Relaxed surfaces of Sr6In2O (Fm-3m)

Miller indices refer to the conventional cell with roughly a = 10.7 Å. A slab's termination, or an adsorbate's site, needn't be the most stable one. Unless it was free, the lattice is the bulk crystal's, which may come from another functional.

A (331) slab (10 In, 5 O and 30 Sr atoms, net moment 0.5 μB), relaxed in r2SCAN+rVV10 with the first 14 atoms held:
45
Lattice="7.4885 0 0 3.7443 16.3208 0 0 0 27.548" pbc="T T F"
In 3.744 2.577 12.628
Sr 5.687 10.721 12.559
Sr 9.29 10.721 12.559
Sr 7.489 2.48 12.651
O 0 0 13.235
In 7.489 13.744 13.843
Sr 3.744 13.841 13.82
Sr 1.943 5.6 13.912
Sr 5.546 5.6 13.912
Sr 1.801 0.413 14.989
Sr 5.687 0.413 14.989
Sr 3.744 8.493 15.081
In 7.489 8.59 15.058
O 3.744 6.013 15.665
Sr 3.747 6.261 7.337
Sr 3.743 14.866 7.997
In 7.485 6.961 8.131
Sr 3.74 1.918 8.419
O 3.744 4.277 8.556
Sr 5.608 9.747 9.055
Sr 9.367 9.744 9.055
In 7.491 1.691 9.28
Sr 1.93 4.65 10.037
Sr 5.558 4.646 10.038
Sr 7.489 12.836 10.176
In 3.744 12.635 10.386
O 7.488 10.32 10.747
Sr 5.574 15.955 11.432
Sr 9.403 15.956 11.432
In 3.745 7.724 11.461
Sr 7.487 7.832 11.486
Sr 3.742 3.524 16.025
In 7.491 3.523 16.256
Sr 5.695 11.647 16.343
Sr 9.28 11.641 16.344
Sr 1.911 6.459 17.479
Sr 5.58 6.455 17.48
In 3.745 14.977 17.463
O 7.486 12.002 17.829
Sr 7.495 14.371 17.878
In 3.748 9.428 18.392
Sr 1.759 1.557 18.681
Sr 5.733 1.573 18.679
Sr 7.485 10.089 19.134
Sr 3.749 12.6 19.775

A (110) slab (6 In, 3 O and 18 Sr atoms, net moment 0.6 μB), relaxed in r2SCAN+rVV10 with the first 13 atoms held:
27
Lattice="7.4885 0 0 0 10.5904 0 0 0 26.6328" pbc="T T F"
Sr 1.943 5.295 11.444
Sr 5.546 5.295 11.444
Sr 1.801 0 11.586
Sr 5.687 0 11.586
O 0 0 13.387
Sr 0 2.548 13.387
In 3.744 2.648 13.387
In 3.744 7.943 13.387
Sr 0 8.043 13.387
Sr 1.801 0 15.189
Sr 5.687 0 15.189
Sr 1.943 5.295 15.33
Sr 5.546 5.295 15.33
Sr 1.847 5.295 7.9
Sr 5.643 5.295 7.9
Sr 0.004 0 7.951
O 3.746 5.295 9.534
Sr 3.745 2.604 9.589
Sr 3.745 7.987 9.589
In 0 2.815 9.752
In 0 7.775 9.752
In 0.001 2.668 16.795
O 3.744 5.295 16.849
In 0.001 7.922 16.795
Sr 3.739 3.114 17.666
Sr 3.739 7.476 17.666
Sr 7.482 5.295 18.937

A (311) slab (8 In, 4 O and 24 Sr atoms, net moment 3.1 μB), relaxed in r2SCAN+rVV10 with the first 18 atoms held:
36
Lattice="7.4885 0 0 -3.7443 12.4183 0 0 0 26.7567" pbc="T T F"
Sr 0 10.203 10.893
Sr 1.943 4.015 11.014
Sr 5.546 4.015 11.014
In 3.744 10.16 10.984
O 3.744 5.645 11.782
Sr -1.943 7.274 12.55
Sr 1.943 7.274 12.55
In 3.744 1.129 12.58
Sr 0 1.086 12.671
Sr 3.744 4.558 14.086
In 0 4.516 14.177
Sr -1.943 10.789 14.207
Sr 1.943 10.789 14.207
O 0 0 14.975
Sr 1.801 1.629 15.743
Sr 5.687 1.629 15.743
In 3.744 7.903 15.773
Sr 0 7.86 15.864
Sr 0 4.297 7.559
Sr -1.76 9.477 7.919
Sr 1.76 9.477 7.919
In 3.744 3.273 8.221
O 0 11.073 8.66
Sr 1.991 0.461 9.14
Sr 5.497 0.461 9.14
Sr 3.744 6.563 9.295
In 0 6.924 9.624
In 0 11.139 17.132
Sr 3.744 11.5 17.461
Sr 1.753 5.184 17.616
Sr 5.735 5.184 17.616
O 0 6.99 18.096
In 0 2.371 18.536
Sr -1.76 8.586 18.838
Sr 1.76 8.586 18.838
Sr 3.744 1.348 19.198

A (100) slab (4 In, 2 O and 12 Sr atoms, net moment 1.2 μB), relaxed in r2SCAN+rVV10 with the first 9 atoms held:
18
Lattice="7.4885 0 0 0 7.4885 0 0 0 23.4427" pbc="T T F"
Sr 1.943 1.943 10.448
Sr 5.546 1.943 10.448
O 3.744 3.744 10.448
Sr 1.943 5.546 10.448
Sr 5.546 5.546 10.448
Sr 3.744 3.744 12.995
In 3.744 0 13.095
In 0 3.744 13.095
Sr 0 0 13.195
Sr 0 0 7.395
Sr 3.744 3.744 7.68
In 3.744 0 8.168
In 0 3.744 8.168
O 0 0 15.592
Sr 1.774 1.774 15.72
Sr 5.714 1.774 15.72
Sr 1.774 5.714 15.72
Sr 5.714 5.714 15.72

A (211) slab (10 In, 5 O and 30 Sr atoms, net moment 2.4 μB), relaxed in r2SCAN+rVV10 with the first 13 atoms held:
45
Lattice="7.4885 0 0 0 18.343 0 0 0 26.2904" pbc="T T F"
Sr 1.801 1.471 12.023
Sr 5.687 1.471 12.023
Sr 1.943 10.758 12.105
Sr 5.546 10.758 12.105
In 3.744 7.643 13.145
O 3.744 12.229 13.145
In 3.744 16.814 13.145
Sr 0 16.872 13.064
Sr 0 7.585 13.227
Sr 1.943 13.7 14.185
Sr 5.546 13.7 14.185
Sr 1.801 4.643 14.267
Sr 5.687 4.643 14.267
Sr 3.746 13.517 7.204
Sr 3.746 4.61 7.302
Sr 0.002 2.551 8.675
Sr 0.001 11.69 8.698
O 3.745 6.187 8.961
In 3.745 1.652 9.106
In 3.744 10.773 9.073
Sr 1.949 7.614 9.501
Sr 5.54 7.615 9.501
Sr 1.8 16.99 9.83
Sr 5.69 16.99 9.83
Sr 3.744 4.753 10.877
Sr 3.744 13.765 11.022
O 0 18.271 11.025
In 0 4.792 11.17
In 0 13.973 11.186
In 0 1.323 15.12
In 0 10.484 15.105
O 0 6.187 15.265
Sr 3.744 10.693 15.268
Sr 3.744 1.361 15.414
Sr 1.8 7.467 16.46
Sr 5.69 7.467 16.46
Sr 1.949 16.843 16.789
Sr 5.54 16.843 16.789
In 3.745 4.463 17.184
In 3.744 13.684 17.218
O 3.745 18.27 17.329
Sr 0.002 3.563 17.615
Sr 0.001 12.768 17.592
Sr 3.746 1.505 18.988
Sr 3.746 10.94 19.086

A (531) slab (12 In, 6 O and 36 Sr atoms, net moment 3.3 μB), relaxed in r2SCAN+rVV10 with the first 18 atoms held:
54
Lattice="12.9705 0 0 -2.1617 12.7891 0 0 0 25.3469" pbc="T T F"
In 8.647 5.846 11.331
Sr 2.08 5.874 11.28
Sr 7.525 12.151 11.348
Sr 1.04 12.275 11.415
O 6.485 9.866 11.778
Sr -1.04 7.456 12.141
In 6.485 1.096 12.226
Sr 5.445 7.58 12.209
Sr 0.082 1.069 12.277
Sr 3.202 2.651 13.138
In 2.162 9.135 13.121
Sr 8.565 9.163 13.07
Sr 9.687 2.775 13.205
O 2.162 0.365 13.569
Sr 5.445 10.745 13.932
In 0 4.385 14.016
Sr -1.04 10.869 13.999
Sr 6.567 4.357 14.067
Sr 6.719 5.514 7.363
Sr 2.312 4.866 7.453
Sr -0.145 11.99 7.902
Sr 5.504 1.364 8.039
Sr 11.715 0.662 8.332
In 6.309 12.43 8.347
O 6.484 3.462 8.406
Sr 10.825 7.198 8.723
In 4.315 7.234 9.032
Sr 8.547 2.912 9.428
Sr 1.149 8.61 9.415
Sr 7.459 9.099 9.433
In 2.047 2.277 9.573
O -0.107 6.613 10.119
Sr 5.289 4.076 10.35
Sr 12.166 4.266 10.342
In 10.813 10.518 10.368
Sr 4.319 10.622 10.43
Sr 2.166 12.399 14.917
Sr 9.452 5.966 15.005
Sr 3.358 6.156 14.997
In 8.643 12.502 14.979
O 8.754 3.619 15.228
In 6.6 7.954 15.774
Sr 1.188 1.132 15.914
Sr 7.498 1.621 15.932
Sr 0.1 7.319 15.919
In 4.332 2.998 16.315
Sr 10.793 3.033 16.624
O 2.163 6.769 16.941
Sr 9.902 9.569 17.015
In 0.176 10.591 16.999
Sr 3.143 8.867 17.308
Sr 6.63 11.031 17.445
Sr 6.335 5.365 17.894
Sr 1.928 4.717 17.983

A (210) slab (10 In, 5 O and 30 Sr atoms), relaxed in r2SCAN+rVV10 with the first 18 atoms held:
45
Lattice="10.5904 0 0 -5.2952 11.8404 0 0 0 26.1905" pbc="T T F"
Sr 5.295 4.647 11.297
In -2.648 10.656 11.342
In 2.648 10.656 11.342
Sr 0 4.826 11.386
Sr 5.295 1.229 12.436
Sr -2.548 7.104 12.526
O 0 7.104 12.526
Sr 2.548 7.104 12.526
Sr 0 1.139 12.615
In 2.648 3.552 13.71
In 7.943 3.552 13.71
Sr 0 9.383 13.665
Sr 5.295 9.562 13.754
Sr 0 5.965 14.804
O 0 0 14.894
Sr 2.548 0 14.894
Sr 8.043 0 14.894
Sr 5.295 5.875 14.983
Sr 5.295 5 7.394
Sr -3.106 8.857 7.427
Sr 3.106 8.857 7.427
Sr 0 4.897 7.538
O 5.295 9.485 8.041
Sr 5.295 11.684 8.898
Sr 5.295 0.048 9.042
In 2.682 5.949 9.296
In 7.908 5.949 9.296
Sr 2.817 2.509 10.04
Sr 7.773 2.509 10.04
Sr 0 8.233 10.12
Sr 5.295 8.337 10.149
O 5.295 2.247 10.268
Sr 0 2.407 15.946
Sr 5.295 2.617 16.103
In -2.65 8.284 16.136
In 2.65 8.284 16.136
O 5.295 5.022 17.199
Sr 5.295 10.919 17.321
Sr 2.841 4.696 17.465
Sr 7.749 4.696 17.465
Sr 0 11.064 17.784
In 2.625 1.345 17.889
In 7.965 1.345 17.889
Sr 5.295 7.233 18.202
Sr 0 7.428 18.224

A (211) slab (10 In, 5 O and 30 Sr atoms, net moment 0.3 μB), relaxed in r2SCAN+rVV10 with the first 13 atoms held:
45
Lattice="7.4885 0 0 0 18.343 0 0 0 26.1271" pbc="T T F"
Sr 1.943 1.471 11.942
Sr 5.546 1.471 11.942
Sr 1.801 10.758 12.023
Sr 5.687 10.758 12.023
Sr 3.744 16.872 12.982
In 0 7.643 13.064
Sr 3.744 7.585 13.145
O 0 12.229 13.064
In 0 16.814 13.064
Sr 1.801 13.7 14.104
Sr 5.687 13.7 14.104
Sr 1.943 4.643 14.185
Sr 5.546 4.643 14.185
Sr 1.749 4.504 7.879
Sr 5.739 4.504 7.879
Sr 3.744 11.774 8.618
Sr 3.744 1.403 8.743
O 0 5.963 8.877
In 0 1.603 9.026
In 0 10.644 9.06
Sr 1.743 7.66 9.6
Sr 5.746 7.66 9.6
Sr 1.893 16.78 9.897
Sr 5.596 16.78 9.897
Sr 0 13.593 10.806
In 3.744 4.633 10.856
O 3.744 18.304 10.851
Sr 0 4.762 10.995
In 3.744 13.926 11.149
In 3.744 10.532 14.978
Sr 0 1.353 15.132
In 3.744 1.482 15.271
O 3.744 6.153 15.276
Sr 0 10.864 15.321
Sr 1.893 7.678 16.23
Sr 5.596 7.678 16.23
Sr 1.743 16.798 16.527
Sr 5.746 16.798 16.527
In 0 4.511 17.101
In 0 13.814 17.067
O 0 0.152 17.25
Sr 3.744 4.711 17.384
Sr 3.744 12.684 17.509
Sr 1.749 1.61 18.248
Sr 5.739 1.61 18.248
